Relaxed surfaces of VSn2 (Fddd)

Miller indices refer to the conventional cell with roughly a = 5.5 Å, b = 9.4 Å, c = 18.5 Å. A slab's termination, or an adsorbate's site, needn't be the most stable one. Unless it was free, the lattice is the bulk crystal's, which may come from another functional.

A (011) slab (24 Sn and 12 V atoms), relaxed in PBEsol:
36
Lattice="5.4406 0 0 0 10.3708 0 0 0 25.6893" pbc="T T F"
Sn 0.644 2.157 7.285
Sn 2.076 7.342 7.285
V 3.303 2.476 7.811
Sn 4.625 4.97 7.809
V 4.858 7.661 7.811
Sn 3.535 10.156 7.809
Sn 1.965 4.283 9.302
Sn 0.755 9.469 9.302
V 2.144 1.439 9.66
V 0.576 6.624 9.66
Sn 4.817 2.075 10.083
Sn 3.344 7.26 10.083
Sn 4.764 4.868 11.451
Sn 3.396 10.054 11.451
V 0.67 0.369 11.871
V 2.05 5.554 11.871
Sn 2.071 2.751 12.122
Sn 0.649 7.936 12.122
Sn 4.792 2.053 13.568
Sn 3.369 7.239 13.568
V 3.39 4.436 13.818
V 4.771 9.621 13.818
Sn 0.676 5.121 14.239
Sn 2.044 10.307 14.239
Sn 2.097 2.729 15.607
Sn 0.623 7.915 15.607
V 4.865 3.365 16.03
V 3.296 8.551 16.03
Sn 4.686 0.521 16.388
Sn 3.475 5.706 16.388
V 0.583 2.328 17.878
Sn 0.815 5.019 17.88
V 2.138 7.514 17.878
Sn 1.905 10.205 17.88
Sn 3.364 2.647 18.404
Sn 4.796 7.833 18.404

A (011) slab (24 Sn and 12 V atoms), relaxed in PBEsol:
36
Lattice="5.4406 0 0 0 10.3708 0 0 0 25.6904" pbc="T T F"
Sn 3.872 0.945 7.264
Sn 4.288 6.131 7.264
Sn 1.929 3.882 7.617
Sn 0.791 9.067 7.617
V 4.595 3.444 7.774
V 3.566 8.63 7.774
Sn 0.737 1.798 9.345
Sn 1.983 6.983 9.345
V 3.463 2.562 9.721
V 4.698 7.748 9.721
Sn 4.757 4.931 10.074
Sn 3.404 10.116 10.074
Sn 2.03 4.153 11.438
Sn 0.69 9.339 11.438
V 2.004 1.334 11.81
V 0.716 6.519 11.81
Sn 4.758 2.049 12.132
Sn 3.403 7.234 12.132
Sn 4.758 4.868 13.559
Sn 3.403 10.053 13.559
V 0.716 0.397 13.88
V 2.004 5.582 13.88
Sn 2.03 2.763 14.252
Sn 0.69 7.948 14.252
Sn 4.757 1.986 15.616
Sn 3.404 7.171 15.616
V 3.463 4.354 15.969
V 4.698 9.54 15.969
Sn 0.737 5.119 16.346
Sn 1.983 10.304 16.346
V 4.595 3.472 17.917
V 3.566 8.658 17.917
Sn 1.929 3.035 18.073
Sn 0.791 8.22 18.073
Sn 4.288 0.786 18.427
Sn 3.872 5.971 18.427

A (001) slab (16 Sn and 8 V atoms), relaxed in PBEsol with the first 12 atoms held:
24
Lattice="5.4135 0 0 -2.6796 4.7038 0 0 0 31.5175" pbc="T T F"
Sn 0.675 0.394 11.907
Sn 3.398 1.958 11.907
Sn 0.697 3.528 13.459
V -2.01 3.528 14.177
V -0.67 1.176 14.265
Sn 2.037 1.176 14.983
Sn -0.664 2.746 16.535
Sn 2.059 4.31 16.535
Sn 2.037 1.176 18.086
V 0.697 3.528 18.804
V -2.01 3.528 18.893
Sn -0.67 1.176 19.61
Sn 3.38 0.383 7.206
Sn 0.694 1.968 7.206
Sn -2.01 3.528 8.859
V -0.67 1.176 9.57
V 2.037 1.176 9.627
Sn 0.697 3.528 10.298
Sn 2.039 2.736 21.154
Sn -0.645 4.32 21.154
Sn -0.67 1.176 23.274
V 2.037 1.176 23.353
V 0.697 3.528 23.435
Sn -2.01 3.528 24.28

A (010) slab (24 Sn and 12 V atoms), relaxed in PBEsol:
36
Lattice="5.4406 0 0 -2.7203 9.2546 0 0 0 28.6012" pbc="T T F"
Sn 4.594 0.255 7.147
V 1.816 0.017 7.544
Sn -1.657 6.805 8.083
Sn 2.143 2.419 8.666
Sn 0.734 5.206 9.5
V 0.751 0.122 9.581
Sn 0.712 8.538 9.635
V 3.471 4.624 9.704
Sn -0.639 2.34 10.329
Sn -2.055 6.993 11.162
V -0.767 4.687 11.926
Sn 2.011 0.805 11.966
Sn 1.982 3.913 11.967
V 1.985 9.205 12.006
Sn 0.642 6.918 12.734
Sn 4.722 2.335 13.492
V 3.389 0.05 14.248
Sn 3.379 5.376 14.31
Sn -2.061 8.505 14.291
V 0.669 4.577 14.353
Sn 2.002 2.292 15.11
Sn 0.642 6.964 15.868
Sn 4.703 0.713 16.634
Sn -0.709 3.822 16.636
V 1.985 4.677 16.595
V -0.766 9.195 16.674
Sn 3.386 6.888 17.439
Sn 2.08 2.287 18.272
V 0.749 0.002 18.896
V 3.472 4.504 19.02
Sn 0.713 5.344 18.966
Sn 0.733 8.677 19.102
Sn -0.577 2.209 19.935
Sn -1.656 7.078 20.519
V -0.904 4.611 21.057
Sn 1.874 4.375 21.455

A (111) slab (24 Sn and 12 V atoms), relaxed in PBEsol with the first 12 atoms held:
36
Lattice="5.4135 0 0 -1.367 9.5488 0 0 0 27.4726" pbc="T T F"
Sn 0.041 6.493 11.839
Sn 2.747 7.97 12.214
Sn 4.114 1.429 12.979
Sn 2.753 4.603 12.978
V 1.408 2.125 13.155
Sn 0.046 9.087 14.118
V 4.114 6.609 14.295
V 1.408 6.695 14.317
Sn 0.062 4.217 14.494
V 0.068 1.631 15.457
Sn 2.775 2.327 15.633
Sn 2.769 8.702 15.634
Sn 2.738 7.421 7.294
Sn 0.009 9.073 7.645
Sn 1.373 2.783 8.268
Sn -0.086 5.747 8.438
V 4.017 3.256 8.753
Sn 4.05 0.646 9.29
V 1.35 7.751 9.761
V 4.064 7.869 9.802
Sn 2.695 5.397 9.912
V 2.821 2.822 10.842
Sn 1.407 0.34 11.007
Sn 0.097 3.393 11.034
Sn 2.805 5.3 16.335
Sn 0.097 6.73 16.733
Sn 1.385 0.386 17.564
Sn 0.085 3.362 17.706
V 4.061 0.896 17.773
V 1.562 5.413 18.719
V 4.146 5.546 18.744
Sn 2.854 7.878 18.821
Sn 2.883 3.115 19.439
V 2.875 0.499 19.838
Sn 0.208 7.45 20.108
Sn 0.128 0.836 20.334
